Relaxed point defects in Y6Nb3C8 (P-31m)

Each is one defect in a periodic cell, named by the atoms that it adds and removes. Nearby atoms may have rearranged, and its site needn't be the most stable one. Unless it was free, the lattice is the bulk crystal's, which may come from another functional.

One interstitial H atom (C8HNb3Y6), relaxed in r2SCAN with the lattice free:
18
Lattice="2.9231 5.063 0 0 -10.1261 0 -2.9231 -5.063 -8.5696" pbc="T T T"
Y -1.001 -8.394 -7.13
Y -0.921 -5.065 -7.13
Y -1.001 -1.736 -7.13
C 0.977 -5.065 -5.594
C 0.974 -1.688 -5.594
C 0.974 1.684 -5.594
Nb 0 -6.753 -4.377
Nb 0 -3.377 -4.377
Nb 0 -0.002 -4.377
C -0.973 -8.442 -3.16
C -0.976 -5.065 -3.16
C -0.973 -1.688 -3.16
Y 0.921 -5.065 -1.624
Y 1.001 -1.736 -1.624
Y 1.001 1.732 -1.624
C 0 -6.753 -0.092
C 0 -3.377 -0.092
H 0 -0.002 -0.092
